Relaxed surfaces of MgHg3Te4 (P-43m)

Miller indices refer to the conventional cell with roughly a = 6.6 Å. A slab's termination, or an adsorbate's site, needn't be the most stable one. Unless it was free, the lattice is the bulk crystal's, which may come from another functional.

A (100) slab (6 Hg, 2 Mg and 8 Te atoms), relaxed in r2SCAN+rVV10:
16
Lattice="6.5039 0 0 0 6.5039 0 0 0 27.3278" pbc="T T F"
Hg 3.252 0 8.607
Te 5.135 1.843 8.724
Te 1.369 4.66 8.724
Mg 0 0 10.39
Hg 3.252 3.252 10.4
Te 1.688 1.524 12.028
Te 4.816 4.98 12.028
Hg 0 3.252 13.423
Hg 3.252 0 13.904
Te 4.98 1.688 15.299
Te 1.524 4.816 15.299
Mg 0 0 16.937
Hg 3.252 3.252 16.928
Te 1.843 1.369 18.603
Te 4.66 5.135 18.603
Hg 0 3.252 18.721

A (100) slab (6 Hg, 2 Mg and 8 Te atoms), relaxed in r2SCAN+rVV10 with the first 8 atoms held:
16
Lattice="6.5039 0 0 0 6.5039 0 0 0 25.7192" pbc="T T F"
Hg 3.252 0 10.412
Hg 0 3.252 10.412
Te 4.895 1.609 12.055
Te 1.609 4.895 12.055
Mg 0 0 13.664
Hg 3.252 3.252 13.664
Te 1.609 1.609 15.272
Te 4.895 4.895 15.272
Hg 3.252 3.252 5.685
Te 1.771 1.771 8.767
Te 4.733 4.733 8.767
Mg 0 0 9.69
Hg 3.252 0 16.969
Hg 0 3.252 16.969
Te 5.513 0.99 18.574
Te 0.99 5.513 18.574

A (210) slab (12 Hg, 4 Mg and 16 Te atoms), relaxed in r2SCAN+rVV10 with the first 14 atoms held:
32
Lattice="6.5039 0 0 0 14.5431 0 0 0 27.4088" pbc="T T F"
Hg 3.252 4.363 11.523
Mg 0 11.634 11.523
Te 4.895 13.793 12.242
Te 1.609 6.537 12.273
Hg 0 1.454 12.977
Hg 3.252 8.726 12.977
Te 4.895 3.659 13.712
Te 1.609 10.915 13.681
Mg 0 5.817 14.432
Hg 3.252 13.089 14.432
Te 1.609 0.719 15.182
Te 4.895 7.975 15.151
Hg 3.252 2.909 15.886
Hg 0 10.18 15.886
Te 4.594 0.954 7.804
Hg 6.435 13.726 8.48
Te 4.603 5.259 9.192
Mg 5.869 2.878 9.348
Te 1.763 12.024 9.326
Hg 3.17 14.353 10.063
Hg 5.934 7.22 10.646
Te 4.681 9.662 10.702
Te 1.604 2.142 10.762
Te 4.899 12.435 16.628
Te 1.403 4.919 16.692
Hg 2.686 7.34 16.733
Mg 6.441 0.149 17.36
Te 5.098 2.501 18.072
Hg 2.682 11.655 18.093
Te 1.363 9.287 18.215
Hg 3.232 0.852 18.928
Te 1.346 13.666 19.587

A (110) slab (9 Hg, 3 Mg and 12 Te atoms), relaxed in r2SCAN+rVV10 with the first 8 atoms held:
24
Lattice="6.5039 0 0 0 9.1979 0 0 0 25.842" pbc="T T F"
Te 1.609 0 11.808
Hg 3.252 2.299 11.784
Te 1.609 4.599 11.759
Hg 3.252 6.898 11.784
Mg 0 0 14.083
Te 4.895 2.275 14.083
Hg 0 4.599 14.083
Te 4.895 6.923 14.083
Te 1.546 0 6.935
Te 1.469 4.599 7.01
Hg 2.809 2.312 7.801
Hg 2.809 6.885 7.801
Hg 0.153 0 9.35
Mg 0.058 4.599 9.403
Te 4.969 2.304 9.534
Te 4.969 6.894 9.534
Te 1.683 0 16.302
Te 1.683 4.599 16.359
Hg 3.382 2.297 16.514
Hg 3.382 6.901 16.514
Hg 6.071 0 18.096
Mg 6.059 4.599 18.08
Te 4.779 2.316 18.931
Te 4.779 6.882 18.931
